Relaxed point defects in PtMgZnO4 (Imma)

Each is one defect in a periodic cell, named by the atoms that it adds and removes. Nearby atoms may have rearranged, and its site needn't be the most stable one. Unless it was free, the lattice is the bulk crystal's, which may come from another functional.

Pt in place of one O atom (Mg12O47Pt13Zn12, charge -2), loosely relaxed in r2SCAN:
84
Lattice="5.9125 0 -8.488 5.9125 0 8.488 2.9562 -9.1886 4.244" pbc="T T T"
O 5.864 -0.141 -6.47
Pt 8.825 -6.155 -4.26
Pt 8.852 -3.056 -4.261
O 7.497 -1.511 -4.327
O 7.501 -4.582 -4.211
O 4.317 -1.559 -4.234
Pt 2.968 -0.039 -4.147
Zn 5.924 -1.551 -2.997
O 8.824 -6.009 -2.222
O 8.876 -3.176 -2.221
Mg 7.407 -4.54 -2.097
O 5.904 -3.21 -2.036
O 5.968 -5.937 -1.903
Zn 8.976 -7.67 -1.272
Zn 2.949 -1.58 -1.211
Zn 8.849 -1.491 -1.232
O 10.517 -7.671 -0.096
O 10.458 -4.64 -0.082
O 7.282 -7.667 0.046
O 4.548 -4.624 0.004
O 7.274 -4.593 0.01
Pt 5.889 -3.077 -0.001
Pt 11.808 -3.094 -0.016
O 4.451 -1.681 0.036
O 1.318 -1.566 0.014
O 7.272 -1.599 0.024
O 10.452 -1.571 0.034
Pt 5.998 -0.004 -0.016
Pt 11.775 -0.004 -0.019
Pt 5.92 -6.111 0.092
Zn 2.935 -4.608 1.238
Zn 8.882 -4.604 1.249
O 11.81 -9.071 1.917
Mg 10.259 -7.67 1.874
O 11.812 -6.269 1.922
O 11.83 -2.971 2.024
O 5.899 -2.931 2.015
O 5.936 -0.167 2.023
O 5.891 -9.058 2.118
O 5.89 -6.279 2.116
Mg 1.47 -1.553 2.075
Mg 10.36 -1.611 2.149
Mg 4.426 -1.541 2.052
Mg 7.392 -1.546 2.118
O 2.943 -0.157 2.108
O 8.865 -9.066 2.171
Mg 4.41 -7.671 2.153
Mg 7.382 -7.669 2.194
O 2.915 -6.285 2.196
O 8.866 -6.278 2.169
O 2.938 -2.945 2.207
O 8.86 -2.944 2.21
O 8.922 -0.215 2.344
Zn 11.81 -4.656 3.01
Zn 5.905 -4.566 3.038
Pt 2.983 -0.02 4.148
O 4.278 -7.678 4.207
O 7.606 -7.672 4.221
Pt 11.017 -7.695 4.214
O 13.237 -7.694 4.207
Pt 8.959 -6.154 4.226
Pt 8.848 -3.082 4.246
O 4.307 -1.54 4.162
O 7.509 -1.533 4.248
O 4.286 -4.564 4.259
O 10.231 -4.558 4.267
O 7.408 -4.47 4.281
Zn 5.969 -7.674 5.39
Zn 5.891 -1.556 5.476
Zn 12.457 -7.669 6.133
O 8.897 -5.989 6.265
Mg 4.428 -4.6 6.316
Mg 7.385 -4.615 6.295
O 8.856 -3.22 6.263
O 5.901 -6.001 6.356
Mg 10.349 -4.609 6.361
O 5.897 -3.211 6.455
Zn 8.955 -7.671 7.176
O 7.298 -7.67 8.437
Pt 5.938 -6.134 8.396
O 7.263 -4.612 8.408
O 10.498 -7.671 8.566
Mg 7.36 -7.672 10.544
O 8.828 -9.066 10.683

Pt in place of one O atom (Mg12O47Pt13Zn12, charge -4, atomic moments summing to 1.9 μB), loosely relaxed in r2SCAN:
84
Lattice="5.9125 0 -8.488 5.9125 0 8.488 2.9562 -9.1886 4.244" pbc="T T T"
O 5.94 -0.113 -6.438
O 7.518 -1.51 -4.373
O 7.557 -4.546 -4.254
O 4.339 -1.544 -4.206
Zn 6.102 -1.574 -2.925
O 8.86 -5.992 -2.23
Mg 7.272 -4.78 -2.243
O 5.815 -6.091 -2.052
O 5.838 -3.308 -2.069
Pt 8.645 -2.745 -1.789
Zn 8.859 -7.64 -1.242
Zn 3.015 -1.554 -1.152
Zn 8.682 -0.606 -0.625
O 7.225 -4.796 -0.082
O 4.509 -4.664 -0.072
Pt 6.053 -0.023 -0.064
O 7.226 -7.704 0.043
O 10.436 -7.636 -0.001
Pt 5.834 -6.214 -0.018
O 10.493 -4.631 -0.049
Pt 5.986 -3.199 -0.032
O 4.749 -1.582 -0.041
O 1.367 -1.439 0.021
O 7.795 -2.303 0.097
O 10.367 -1.339 0.151
Zn 8.857 -4.511 1.139
Zn 2.937 -4.609 1.22
O 11.779 -8.871 1.949
O 5.857 -6.29 1.98
O 11.818 -6.192 2.03
O 5.986 -3.008 1.987
O 3.013 -2.888 1.965
O 11.857 -2.892 2.039
Mg 4.493 -1.567 2.027
O 6.012 -0.202 1.982
O 5.901 -9.088 2.064
O 8.891 -9.022 2.147
Mg 4.406 -7.7 2.14
Mg 13.295 -7.596 2.116
Mg 10.29 -7.542 2.058
Mg 7.442 -1.634 2.089
Mg 1.541 -1.546 2.054
Mg 7.367 -7.663 2.159
O 2.966 -6.276 2.18
O 8.813 -6.187 2.17
Mg 10.4 -1.535 2.179
O 3.017 -0.126 2.165
O 8.955 -2.967 2.319
O 8.868 -0.191 2.26
Zn 5.914 -4.649 3.014
Zn 11.85 -4.536 3.013
O 7.232 -7.289 4.102
O 4.351 -1.475 4.128
O 13.196 -7.849 4.164
O 4.305 -7.671 4.188
O 10.199 -7.571 4.155
Pt 2.975 -6.119 4.21
Pt 8.814 -6.091 4.212
Pt 3.02 -3.015 4.222
O 7.517 -1.581 4.245
Pt 14.739 -9.159 4.266
O 10.263 -4.606 4.312
O 7.511 -4.546 4.304
O 4.471 -4.413 4.316
Pt 8.903 -3.077 4.312
Pt 8.852 -0.056 4.282
Zn 5.898 -7.643 5.429
Zn 11.744 -7.734 5.483
Zn 5.794 -1.558 5.527
O 8.822 -6.04 6.242
Mg 4.467 -4.629 6.332
O 8.854 -3.22 6.348
Mg 10.279 -4.654 6.379
Mg 7.378 -4.613 6.392
O 5.903 -6.012 6.474
O 5.938 -3.214 6.465
Zn 8.827 -7.733 7.186
Pt 5.908 -9.164 8.436
O 7.346 -4.748 8.422
O 10.403 -7.761 8.528
O 7.285 -7.665 8.495
Pt 5.921 -6.131 8.483
Pt 5.921 -3.033 8.485
O 8.812 -9.061 10.716

Pt in place of one O atom (Mg12O47Pt13Zn12, charge +1, atomic moments summing to 0.9 μB), loosely relaxed in r2SCAN:
84
Lattice="5.9125 0 -8.488 5.9125 0 8.488 2.9562 -9.1886 4.244" pbc="T T T"
O 5.926 -0.164 -6.466
O 7.53 -1.526 -4.407
O 7.521 -4.619 -4.255
Pt 8.862 -9.177 -4.242
O 4.329 -1.568 -4.195
Pt 2.96 -0.038 -4.189
Zn 6.038 -1.447 -3.057
O 8.863 -6.116 -2.28
Mg 7.357 -4.888 -2.195
O 5.846 -6.037 -2.021
O 6.689 -3 -1.992
Pt 8.867 -2.855 -1.891
Zn 8.859 -7.736 -1.216
Zn 2.967 -1.542 -1.2
Zn 8.87 -0.683 -0.73
O 4.623 -4.624 -0.073
O 10.471 -7.662 -0.005
Pt 5.921 -6.17 0.017
O 7.307 -4.691 -0.028
O 10.42 -4.66 -0.045
Pt 6.058 -3.075 -0.011
Pt 11.683 -3.058 -0.024
O 4.653 -1.554 -0.025
O 1.272 -1.549 -0.036
O 7.265 -7.709 0.052
O 7.317 -1.424 0.168
O 10.424 -1.432 0.163
Zn 2.961 -4.611 1.146
Zn 8.869 -4.598 1.274
O 11.818 -8.907 1.934
O 5.924 -6.293 2.026
O 11.808 -6.215 1.992
O 5.881 -2.975 2.002
O 11.857 -2.952 1.989
Mg 1.489 -1.557 2.022
Mg 4.426 -1.564 2.028
O 5.898 -0.161 2.037
O 5.917 -9.074 2.079
Mg 4.437 -7.682 2.113
Mg 7.394 -7.678 2.137
Mg 10.323 -7.586 2.078
O 2.972 -6.252 2.148
O 2.953 -2.944 2.051
O 2.955 -0.156 2.137
O 8.901 -9.032 2.228
O 8.849 -6.249 2.243
Mg 7.367 -1.557 2.212
Mg 10.37 -1.552 2.209
O 8.872 -2.944 2.278
O 8.871 -0.165 2.271
Zn 5.915 -4.626 2.983
Zn 11.815 -4.581 2.991
Pt 2.95 -3.069 4.116
O 4.284 -1.525 4.08
O 4.31 -7.666 4.167
O 7.526 -7.651 4.194
O 10.24 -7.659 4.211
O 13.388 -7.677 4.188
Pt 2.947 -6.156 4.169
O 4.294 -4.62 4.222
Pt 8.874 -9.174 4.26
Pt 8.874 -6.133 4.26
O 7.502 -4.586 4.329
O 10.241 -4.586 4.336
Pt 8.871 -3.083 4.3
O 7.5 -1.567 4.293
Zn 5.925 -7.692 5.417
Zn 5.787 -1.447 5.417
Zn 11.802 -7.71 5.522
O 8.877 -6.065 6.292
Mg 4.463 -4.886 6.274
O 8.873 -3.24 6.332
O 5.981 -6.031 6.425
Mg 7.464 -4.707 6.398
Mg 10.284 -4.704 6.415
O 5.129 -2.994 6.485
Zn 8.874 -7.715 7.269
Pt 5.907 -9.182 8.402
O 7.2 -4.589 8.392
O 7.252 -7.656 8.473
O 10.484 -7.704 8.533
Pt 5.901 -6.132 8.465
Mg 7.4 -7.59 10.544
O 8.835 -9.031 10.703

Pt in place of one O atom (Mg12O47Pt13Zn12, charge -1, atomic moments summing to 0.9 μB), loosely relaxed in r2SCAN:
84
Lattice="5.9125 0 -8.488 5.9125 0 8.488 2.9562 -9.1886 4.244" pbc="T T T"
O 5.869 -0.141 -6.474
Pt 8.848 -6.137 -4.262
O 7.508 -1.523 -4.315
O 7.504 -4.587 -4.219
O 4.315 -1.553 -4.238
Pt 2.966 -0.034 -4.163
Zn 5.92 -1.553 -2.995
O 8.832 -6.01 -2.224
O 8.874 -3.186 -2.23
Mg 7.405 -4.548 -2.104
O 5.904 -3.213 -2.036
O 5.967 -5.948 -1.928
Zn 8.991 -7.669 -1.265
Zn 8.838 -1.507 -1.25
Zn 2.96 -1.567 -1.233
O 10.527 -7.669 -0.081
O 10.475 -4.626 -0.069
O 7.277 -7.666 0.026
O 4.554 -4.627 -0.006
O 7.268 -4.595 0.001
Pt 5.892 -3.081 -0.004
Pt 11.806 -3.082 -0.017
O 4.473 -1.654 0.028
O 7.261 -1.59 0.02
O 10.451 -1.559 0.031
O 1.31 -1.541 0.013
Pt 5.946 -0.028 -0.012
Pt 11.793 -0.028 -0.019
Pt 5.922 -6.117 0.074
Zn 2.941 -4.617 1.235
Zn 8.875 -4.605 1.251
O 11.817 -9.071 1.931
Mg 10.268 -7.669 1.888
O 11.819 -6.267 1.943
O 11.828 -2.956 2.018
O 5.9 -2.932 2.01
O 5.918 -0.171 2.023
O 5.892 -9.054 2.101
Mg 4.415 -7.67 2.143
O 5.891 -6.275 2.096
Mg 1.472 -1.553 2.09
Mg 4.423 -1.551 2.064
Mg 7.388 -1.545 2.118
O 2.943 -0.161 2.128
O 8.858 -9.068 2.18
Mg 7.379 -7.666 2.178
O 2.925 -6.285 2.201
O 8.861 -6.279 2.172
O 2.937 -2.95 2.202
O 8.859 -2.944 2.214
Mg 10.355 -1.605 2.151
O 8.918 -0.21 2.328
Zn 5.918 -4.568 3.021
Zn 11.803 -4.631 2.996
O 4.27 -7.693 4.212
O 7.582 -7.675 4.221
O 13.344 -7.717 4.221
Pt 8.92 -6.144 4.228
Pt 2.941 -3.062 4.223
Pt 8.851 -3.071 4.245
O 4.303 -1.549 4.169
O 7.511 -1.532 4.242
Pt 2.985 -0.022 4.163
Pt 10.926 -7.72 4.253
O 4.293 -4.561 4.258
O 10.217 -4.562 4.261
O 7.425 -4.481 4.277
Zn 5.962 -7.676 5.424
Zn 5.893 -1.557 5.469
Zn 12.481 -7.676 6.106
O 8.88 -5.984 6.266
Mg 4.429 -4.598 6.325
Mg 7.382 -4.606 6.306
O 8.857 -3.216 6.264
O 5.902 -5.999 6.382
Mg 10.346 -4.611 6.356
O 5.895 -3.206 6.457
Zn 8.953 -7.669 7.176
O 7.29 -7.667 8.446
Pt 5.942 -6.129 8.414
O 7.257 -4.597 8.418
O 10.497 -7.671 8.553
Mg 7.368 -7.674 10.553
O 8.839 -9.074 10.692

Pt in place of one O atom (Mg12O47Pt13Zn12, charge -3, atomic moments summing to 0.9 μB), loosely relaxed in r2SCAN:
84
Lattice="5.9125 0 -8.488 5.9125 0 8.488 2.9562 -9.1886 4.244" pbc="T T T"
O 5.962 -0.114 -6.445
O 7.547 -1.511 -4.357
O 7.528 -4.572 -4.241
O 4.341 -1.55 -4.219
Zn 6.093 -1.583 -2.916
O 8.844 -6.002 -2.238
Mg 7.246 -4.781 -2.217
O 5.802 -6.1 -2.062
O 5.819 -3.31 -2.053
Pt 8.632 -2.764 -1.791
Zn 8.857 -7.652 -1.224
Zn 3.055 -1.552 -1.184
Zn 8.638 -0.654 -0.603
O 7.209 -4.808 -0.079
O 4.49 -4.685 -0.074
Pt 6.052 -0.022 -0.06
O 7.23 -7.704 0.027
O 10.463 -7.644 0.008
Pt 5.827 -6.224 -0.029
Pt 11.821 -6.117 -0.001
O 10.474 -4.613 -0.036
Pt 5.966 -3.211 -0.018
Pt 11.813 -3.022 -0.01
O 4.746 -1.582 -0.033
O 1.36 -1.461 0.006
O 7.785 -2.329 0.113
O 10.463 -1.385 0.113
Zn 2.936 -4.59 1.204
Zn 8.819 -4.509 1.16
O 5.905 -9.089 2.048
O 11.812 -8.877 2.004
O 5.861 -6.296 1.963
O 11.83 -6.192 2.03
O 5.971 -3.023 2.011
O 3.005 -2.883 1.968
O 11.863 -2.895 2.021
Mg 4.49 -1.568 2.034
O 6.008 -0.21 1.988
O 8.9 -9.027 2.147
Mg 4.426 -7.696 2.123
Mg 7.376 -7.668 2.147
Mg 10.302 -7.55 2.071
Mg 7.435 -1.64 2.099
Mg 1.55 -1.539 2.062
O 2.973 -6.254 2.193
O 8.822 -6.191 2.174
Mg 10.409 -1.532 2.182
O 8.884 -0.19 2.201
O 3.017 -0.119 2.181
O 8.962 -2.96 2.323
Zn 5.924 -4.677 3.016
Zn 11.815 -4.538 3.012
O 7.235 -7.292 4.097
O 4.336 -1.496 4.145
O 13.398 -7.657 4.202
O 4.321 -7.632 4.189
O 10.207 -7.567 4.156
Pt 2.962 -6.115 4.217
Pt 8.81 -6.091 4.213
Pt 3 -3.042 4.222
O 7.515 -1.576 4.236
Pt 2.969 -9.146 4.26
O 4.342 -4.586 4.281
O 10.253 -4.596 4.311
O 7.496 -4.54 4.301
Pt 8.897 -3.072 4.31
Pt 8.857 -0.06 4.257
Zn 11.768 -7.724 5.444
Zn 5.937 -7.634 5.458
Zn 5.834 -1.531 5.512
O 8.796 -6.035 6.25
Mg 4.446 -4.631 6.348
O 8.837 -3.222 6.343
Mg 10.264 -4.66 6.376
Mg 7.361 -4.602 6.376
O 5.885 -5.993 6.481
O 5.907 -3.203 6.452
Zn 8.845 -7.734 7.177
O 7.26 -4.643 8.434
Pt 5.924 -9.162 8.459
O 10.401 -7.767 8.517
O 7.279 -7.648 8.494
Mg 7.401 -7.591 10.582
O 8.838 -9.042 10.715

Pt in place of one Mg atom (Mg11O48Pt13Zn12, charge +2), loosely relaxed in r2SCAN:
84
Lattice="5.9125 0 -8.488 5.9125 0 8.488 2.9562 -9.1886 4.244" pbc="T T T"
O 5.915 -0.138 -6.46
O 4.298 -1.533 -4.269
O 7.534 -1.528 -4.278
O 7.525 -4.596 -4.219
Zn 5.921 -1.58 -3.051
O 8.872 -5.992 -2.216
O 8.866 -3.195 -2.219
Mg 4.435 -4.589 -2.115
Mg 7.39 -4.592 -2.122
O 5.909 -5.992 -2.028
O 5.914 -3.195 -2.026
Zn 8.762 -7.66 -1.295
Zn 2.928 -1.543 -1.252
Zn 8.86 -1.581 -1.193
O 7.257 -7.66 0.042
Pt 5.909 -6.129 0.002
O 4.573 -4.596 -0.028
O 7.254 -4.597 -0.025
O 10.49 -4.602 -0.034
Pt 5.912 -3.064 0.001
O 1.339 -1.531 0.028
O 4.564 -1.535 0.035
O 7.249 -1.526 0.034
O 10.482 -1.532 0.025
Pt 0.002 -0.001 -0.002
Pt 5.881 -0.023 0.019
O 10.491 -7.658 0.083
Zn 8.877 -4.548 1.192
Zn 2.984 -4.586 1.252
O 5.915 -9.065 2.03
O 11.82 -9.046 2.032
O 5.915 -6.253 2.029
O 11.821 -6.271 2.032
O 5.914 -2.929 2.027
O 11.822 -2.934 2.026
O 5.903 -0.138 2.018
Mg 4.434 -7.659 2.122
Mg 7.331 -7.659 2.135
Pt 10.348 -7.657 2.12
Mg 4.434 -1.554 2.122
Mg 1.477 -1.541 2.115
Mg 7.391 -1.541 2.129
Mg 10.346 -1.538 2.122
O 8.873 -9.046 2.212
O 2.953 -6.253 2.214
O 8.872 -6.272 2.21
O 2.954 -2.929 2.217
O 8.87 -2.934 2.218
O 2.964 -0.138 2.226
O 8.865 -0.137 2.216
Zn 5.885 -4.587 2.992
Zn 11.816 -4.548 3.052
O 4.298 -7.658 4.215
O 7.511 -7.659 4.219
O 10.203 -7.662 4.159
O 13.436 -7.658 4.202
Pt 2.959 -6.125 4.24
Pt 2.961 -3.067 4.241
Pt 8.866 -3.066 4.246
O 4.303 -1.534 4.21
O 7.528 -1.534 4.216
Pt 2.986 -0.019 4.224
Pt 8.865 -0.003 4.247
Pt 8.843 -6.113 4.26
O 4.297 -4.597 4.272
O 7.522 -4.598 4.279
O 10.204 -4.604 4.278
Zn 5.897 -7.66 5.488
Zn 11.927 -7.659 5.536
Zn 5.94 -1.543 5.496
O 8.86 -5.992 6.262
O 8.87 -3.2 6.271
Mg 4.434 -4.589 6.358
Mg 7.39 -4.576 6.366
O 5.921 -5.993 6.468
O 5.91 -3.2 6.461
Zn 8.883 -7.66 7.243
O 7.27 -7.657 8.514
O 10.481 -7.66 8.516
Pt 5.944 -6.107 8.467
O 7.26 -4.594 8.454
Pt 5.914 -3.062 8.485
Mg 7.45 -7.659 10.596
O 8.865 -9.065 10.702

Pt in place of one Mg atom (Mg11O48Pt13Zn12, charge +1, atomic moments summing to 0.9 μB), loosely relaxed in r2SCAN:
84
Lattice="5.9125 0 -8.488 5.9125 0 8.488 2.9562 -9.1886 4.244" pbc="T T T"
O 5.901 -0.146 -6.486
Pt 8.849 -6.128 -4.264
Pt 8.855 -3.065 -4.256
O 4.32 -1.532 -4.256
O 7.521 -1.524 -4.3
O 7.504 -4.597 -4.233
Pt 2.976 -0.002 -4.224
Zn 5.938 -1.558 -3.02
O 8.857 -5.984 -2.242
O 8.857 -3.191 -2.228
Mg 4.442 -4.586 -2.096
Mg 7.39 -4.59 -2.122
O 5.924 -5.984 -2.002
O 5.923 -3.191 -2.016
Zn 8.809 -7.659 -1.308
Zn 8.842 -1.557 -1.224
Zn 2.943 -1.539 -1.241
O 10.533 -7.659 -0.193
O 10.477 -4.606 -0.056
Pt 5.932 -6.127 0.02
O 4.588 -4.598 -0.013
O 7.277 -4.597 -0.012
Pt 5.926 -3.07 0.012
Pt 11.811 -3.064 -0.012
O 4.572 -1.552 0.029
O 1.323 -1.532 0.011
O 10.461 -1.532 0.011
Pt 11.806 -0.001 -0.02
O 7.282 -7.659 0.055
O 7.257 -1.523 0.054
Pt 5.89 -0.008 0.078
Zn 2.969 -4.592 1.241
Zn 8.894 -4.571 1.225
O 5.924 -9.057 2.049
O 11.819 -9.059 1.967
O 5.924 -6.262 2.049
O 11.82 -6.259 1.967
O 5.922 -2.935 2.036
O 11.813 -2.938 2.015
Mg 4.434 -7.659 2.121
Pt 10.346 -7.659 2.122
Mg 4.434 -1.567 2.122
Mg 1.47 -1.543 2.094
Mg 7.398 -1.543 2.149
Mg 10.347 -1.539 2.122
O 5.901 -0.161 2.078
Mg 7.36 -7.659 2.166
O 2.944 -6.263 2.194
O 2.947 -2.935 2.208
O 8.88 -2.937 2.228
O 2.967 -0.161 2.166
O 8.88 -0.146 2.242
O 8.873 -9.059 2.277
O 8.873 -6.259 2.277
Zn 5.899 -4.592 3.003
Zn 11.799 -4.571 3.019
O 4.277 -7.659 4.203
O 13.411 -7.659 4.189
O 4.3 -1.553 4.214
O 7.545 -1.531 4.232
Pt 2.978 -0.016 4.167
O 7.51 -7.659 4.263
Pt 8.847 -6.121 4.322
O 4.279 -4.598 4.256
O 7.527 -4.578 4.273
O 10.214 -4.607 4.298
Pt 8.882 -3.062 4.256
O 10.164 -7.659 4.436
Zn 5.87 -7.659 5.485
Zn 5.926 -1.539 5.485
Zn 11.886 -7.659 5.553
O 8.858 -5.969 6.322
Mg 4.426 -4.586 6.339
O 8.878 -3.195 6.279
O 5.923 -5.969 6.41
Mg 7.39 -4.563 6.365
O 5.903 -3.195 6.452
Zn 8.91 -7.659 7.246
Pt 5.935 -6.113 8.411
O 7.267 -7.659 8.467
O 10.504 -7.659 8.528
O 7.256 -4.576 8.458
Mg 7.42 -7.659 10.565
O 8.856 -9.056 10.682

Pt in place of one Zn atom (Mg12O48Pt13Zn11, charge +2, atomic moments summing to 1.8 μB), loosely relaxed in r2SCAN:
84
Lattice="5.9125 0 -8.488 5.9125 0 8.488 2.9562 -9.1886 4.244" pbc="T T T"
O 5.915 -0.187 -6.501
O 4.291 -1.527 -4.285
O 7.535 -1.522 -4.276
O 7.53 -4.585 -4.23
Zn 5.904 -1.511 -3.001
O 8.87 -5.937 -2.257
O 8.87 -3.203 -2.229
Mg 7.359 -4.548 -2.139
O 5.917 -5.987 -2.023
O 5.896 -3.177 -2.03
Zn 2.952 -1.534 -1.258
Zn 8.861 -1.541 -1.252
Pt 8.868 -7.657 -1.186
Pt 5.892 -6.114 0
O 4.566 -4.589 -0.033
O 7.247 -4.596 -0.041
O 10.49 -4.601 -0.031
Pt 5.908 -3.059 -0.007
O 1.345 -1.533 0.019
O 4.569 -1.526 0.021
O 7.25 -1.531 0.016
O 10.486 -1.538 0.014
Pt 5.911 -0.001 0.001
O 7.196 -7.656 0.07
O 10.544 -7.655 0.074
Zn 8.86 -4.611 1.244
Zn 2.969 -4.598 1.25
O 5.903 -9.055 2.023
O 11.838 -9.06 2.027
O 5.902 -6.254 2.022
O 11.839 -6.253 2.029
O 5.912 -2.926 2.011
O 11.827 -2.92 2.015
O 5.914 -0.132 2.016
Mg 4.436 -7.656 2.12
Mg 1.512 -1.572 2.11
Mg 10.314 -1.576 2.104
Mg 4.443 -1.533 2.116
Mg 7.387 -1.538 2.11
O 8.871 -9.041 2.22
Mg 7.374 -7.655 2.174
Mg 10.365 -7.656 2.176
O 2.959 -6.26 2.224
O 8.871 -6.271 2.22
O 2.978 -2.936 2.217
O 8.852 -2.946 2.213
O 2.956 -0.132 2.231
O 8.874 -0.135 2.221
Zn 5.91 -4.586 2.987
Zn 11.818 -4.582 2.992
O 4.298 -7.656 4.218
O 7.527 -7.655 4.235
O 10.21 -7.656 4.232
O 13.442 -7.656 4.217
Pt 2.958 -6.119 4.23
Pt 8.868 -6.121 4.244
Pt 2.962 -3.057 4.239
Pt 8.864 -3.064 4.237
O 4.308 -1.531 4.218
O 7.522 -1.533 4.211
Pt 8.848 -0.008 4.245
O 4.301 -4.591 4.263
O 7.525 -4.596 4.265
O 10.208 -4.593 4.26
Pt 2.98 -0.007 4.252
Zn 5.924 -7.655 5.494
Zn 11.809 -7.656 5.491
Zn 5.926 -1.524 5.494
O 8.869 -5.989 6.26
O 8.87 -3.195 6.257
Mg 4.468 -4.551 6.354
Mg 7.398 -4.588 6.359
Mg 10.343 -4.584 6.354
O 5.911 -5.991 6.476
O 5.933 -3.187 6.46
Zn 8.87 -7.654 7.234
O 7.275 -7.656 8.519
O 10.466 -7.655 8.514
Pt 5.937 -6.115 8.497
O 7.265 -4.593 8.462
Pt 5.918 -3.067 8.483
Pt 5.914 -0.004 8.474
Mg 7.396 -7.656 10.611
O 8.872 -9.052 10.712

Pt in place of one Zn atom (Mg12O48Pt13Zn11, charge +1, atomic moments summing to 2.8 μB), loosely relaxed in r2SCAN:
84
Lattice="5.9125 0 -8.488 5.9125 0 8.488 2.9562 -9.1886 4.244" pbc="T T T"
O 5.911 -0.181 -6.513
O 4.293 -1.525 -4.281
O 7.533 -1.523 -4.275
O 7.527 -4.589 -4.232
Zn 5.907 -1.512 -2.997
O 8.868 -5.942 -2.269
O 8.87 -3.206 -2.223
Mg 7.357 -4.548 -2.138
O 5.922 -5.984 -2.025
O 5.896 -3.18 -2.038
Zn 2.96 -1.537 -1.258
Zn 8.859 -1.538 -1.253
Pt 8.869 -7.656 -1.165
Pt 5.886 -6.109 0.002
O 4.563 -4.585 -0.036
O 7.25 -4.598 -0.037
O 10.489 -4.6 -0.031
Pt 5.908 -3.055 -0.008
O 1.345 -1.531 0.016
O 4.568 -1.526 0.022
O 7.255 -1.53 0.019
O 10.484 -1.534 0.012
O 7.191 -7.655 0.085
O 10.546 -7.656 0.087
Zn 2.968 -4.592 1.246
Zn 8.863 -4.611 1.248
O 5.898 -9.055 2.029
O 11.84 -9.056 2.033
O 5.898 -6.257 2.03
O 11.84 -6.255 2.033
O 5.912 -2.925 2.018
O 11.826 -2.917 2.021
O 5.915 -0.137 2.028
Mg 4.432 -7.656 2.116
Mg 1.511 -1.569 2.111
Mg 10.313 -1.575 2.106
Mg 4.443 -1.53 2.116
Mg 7.387 -1.536 2.111
O 8.869 -9.037 2.214
Mg 7.373 -7.656 2.179
Mg 10.365 -7.656 2.181
O 2.958 -6.26 2.209
O 8.869 -6.274 2.215
O 2.975 -2.932 2.214
O 8.852 -2.943 2.207
O 2.949 -0.136 2.223
O 8.878 -0.138 2.218
Zn 5.916 -4.585 2.986
Zn 11.815 -4.584 2.991
Pt 8.87 -9.187 4.249
O 4.298 -7.656 4.215
O 7.527 -7.656 4.239
O 10.214 -7.656 4.239
O 13.443 -7.656 4.213
Pt 2.958 -6.12 4.216
Pt 8.87 -6.124 4.249
Pt 2.962 -3.062 4.238
Pt 8.864 -3.069 4.237
O 4.309 -1.535 4.216
O 7.519 -1.538 4.208
Pt 2.985 -0.009 4.249
Pt 8.842 -0.013 4.245
O 4.302 -4.592 4.261
O 7.524 -4.597 4.266
O 10.212 -4.593 4.263
Zn 5.923 -7.655 5.499
Zn 11.825 -7.655 5.499
Zn 5.925 -1.53 5.49
O 8.871 -5.985 6.272
O 8.868 -3.197 6.262
Mg 4.467 -4.553 6.355
Mg 7.399 -4.592 6.36
Mg 10.343 -4.587 6.355
O 5.906 -5.986 6.467
O 5.932 -3.19 6.457
Zn 8.867 -7.655 7.227
O 7.277 -7.656 8.521
O 10.464 -7.656 8.517
Pt 5.941 -6.113 8.493
O 7.266 -4.588 8.46
Pt 5.918 -3.062 8.482
Pt 5.914 -0.002 8.46
Mg 7.395 -7.656 10.606
O 8.871 -9.051 10.697
